Relaxed surfaces of Mn2AlSi (I4/mmm)

Miller indices refer to the conventional cell with roughly a = 3.8 Å, c = 7.0 Å. A slab's termination, or an adsorbate's site, needn't be the most stable one. Unless it was free, the lattice is the bulk crystal's, which may come from another functional.

A (112) slab with H added as an adsorbate (8 Al, 1 H, 16 Mn and 8 Si atoms, net moment 0.2 μB), relaxed in RPBE with the first 16 atoms held:
33
Lattice="5.3489 0 0 0 8.9414 0 0 0 20.7094" pbc="T T F"
Al 2.674 2.996 5.608
Al 2.674 7.466 5.608
Si 0 3.024 5.834
Si 0 7.495 5.834
Mn 1.331 0.762 5.971
Mn 4.018 0.762 5.971
Mn 1.331 5.233 5.971
Mn 4.018 5.233 5.971
Si 2.674 1.307 8.042
Mn 1.344 3.5 8.007
Mn 4.005 3.5 8.007
Si 2.674 5.778 8.042
Mn 1.344 7.971 8.007
Mn 4.005 7.971 8.007
Al 0 1.286 8.078
Al 0 5.757 8.078
Al 2.675 4.133 10.128
Si 0 8.587 10.146
Al 2.675 8.609 10.144
Mn 1.329 1.917 10.21
Mn 4.02 1.917 10.21
Si 0 4.122 10.16
Mn 1.328 6.397 10.205
Mn 4.021 6.398 10.205
Mn 1.326 0.202 12.249
Mn 4.024 0.202 12.25
Mn 1.352 4.66 12.234
Mn 3.997 4.661 12.234
Si 2.675 2.395 12.391
Si 2.675 6.873 12.36
Al 0 6.839 12.544
Al 0 2.461 12.57
H 0 8.58 13.33

A (112) slab with F added as an adsorbate (16 Al, 1 F, 32 Mn and 16 Si atoms, net moment 0.8 μB), relaxed in r2SCAN with the first 32 atoms held:
65
Lattice="5.3479 8.9685 0 -5.3479 8.9685 0 0 0 20.7196" pbc="T T F"
Al -2.674 7.423 5.67
Al 2.674 7.423 5.67
Al -2.674 11.907 5.67
Al 2.674 11.907 5.67
Si 0 2.975 5.853
Mn -1.334 5.18 5.871
Mn 1.334 5.18 5.871
Si 0 7.46 5.853
Mn -4.014 9.664 5.871
Mn -1.334 9.664 5.871
Mn 1.334 9.664 5.871
Mn 4.014 9.664 5.871
Si 0 11.944 5.853
Mn -1.334 14.148 5.871
Mn 1.334 14.148 5.871
Si 0 16.428 5.853
Al 0 1.328 8.026
Mn -1.343 3.563 8.049
Mn 1.343 3.563 8.049
Si -2.674 5.809 8.024
Al 0 5.812 8.026
Si 2.674 5.809 8.024
Mn -4.005 8.047 8.049
Mn -1.343 8.047 8.049
Mn 1.343 8.047 8.049
Mn 4.005 8.047 8.049
Si -2.674 10.293 8.024
Al 0 10.296 8.026
Si 2.674 10.293 8.024
Mn -1.343 12.532 8.049
Mn 1.343 12.532 8.049
Al 0 14.78 8.026
Mn -4.014 10.871 10.149
Mn 4.014 10.871 10.149
Si 0 4.15 10.199
Mn -1.314 6.405 10.233
Mn 1.314 6.405 10.233
Al -2.673 8.636 10.184
Al 2.673 8.636 10.184
Si 0 8.671 10.169
Mn -1.337 10.901 10.171
Mn 1.337 10.901 10.171
Al -2.681 13.124 10.19
Si 0 13.126 10.194
Al 2.681 13.124 10.19
Mn -1.334 15.368 10.159
Mn 1.334 15.368 10.159
Si 0 17.6 10.189
Si -2.698 7.012 12.349
Si 2.698 7.012 12.349
Mn -4.005 9.256 12.327
Mn -1.338 9.272 12.312
Mn 1.338 9.272 12.312
Mn 4.005 9.256 12.327
Mn -1.339 13.754 12.339
Mn 1.339 13.754 12.339
Mn -1.365 4.714 12.38
Mn 1.365 4.714 12.38
Si -2.676 11.454 12.354
Si 2.676 11.454 12.354
Al 0 2.475 12.473
Al 0 11.503 12.55
Al 0 15.997 12.528
Al 0 7.128 12.595
F 0 5.79 13.793

A (112) slab (16 Al, 32 Mn and 16 Si atoms, net moment 0.1 μB), relaxed in r2SCAN with the first 32 atoms held:
64
Lattice="5.3479 8.9685 0 -5.3479 8.9685 0 0 0 20.7196" pbc="T T F"
Al -2.674 7.423 5.67
Al 2.674 7.423 5.67
Al -2.674 11.907 5.67
Al 2.674 11.907 5.67
Si 0 2.975 5.853
Mn -1.334 5.18 5.871
Mn 1.334 5.18 5.871
Si 0 7.46 5.853
Mn -4.014 9.664 5.871
Mn -1.334 9.664 5.871
Mn 1.334 9.664 5.871
Mn 4.014 9.664 5.871
Si 0 11.944 5.853
Mn -1.334 14.148 5.871
Mn 1.334 14.148 5.871
Si 0 16.428 5.853
Al 0 1.328 8.026
Mn -1.343 3.563 8.049
Mn 1.343 3.563 8.049
Si -2.674 5.809 8.024
Al 0 5.812 8.026
Si 2.674 5.809 8.024
Mn -4.005 8.047 8.049
Mn -1.343 8.047 8.049
Mn 1.343 8.047 8.049
Mn 4.005 8.047 8.049
Si -2.674 10.293 8.024
Al 0 10.296 8.026
Si 2.674 10.293 8.024
Mn -1.343 12.532 8.049
Mn 1.343 12.532 8.049
Al 0 14.78 8.026
Si 0 4.151 10.197
Mn -1.331 6.398 10.171
Mn 1.331 6.398 10.171
Al -2.674 8.635 10.191
Si 0 8.636 10.195
Al 2.674 8.635 10.191
Mn -4.016 10.881 10.169
Mn -1.331 10.883 10.17
Mn 1.331 10.883 10.17
Mn 4.016 10.881 10.169
Al -2.675 13.118 10.193
Si 0 13.12 10.196
Al 2.675 13.118 10.193
Mn -1.332 15.366 10.169
Mn 1.332 15.366 10.169
Si 0 17.604 10.195
Mn -4.007 9.267 12.346
Mn -1.34 9.266 12.346
Mn 1.34 9.266 12.346
Mn 4.007 9.267 12.346
Mn -1.34 13.75 12.349
Mn 1.34 13.75 12.349
Mn -1.341 4.784 12.355
Mn 1.341 4.784 12.355
Si -2.675 6.988 12.362
Si 2.675 6.988 12.362
Si -2.674 11.469 12.362
Si 2.674 11.469 12.362
Al 0 2.537 12.545
Al 0 11.505 12.548
Al 0 15.991 12.543
Al 0 7.025 12.555
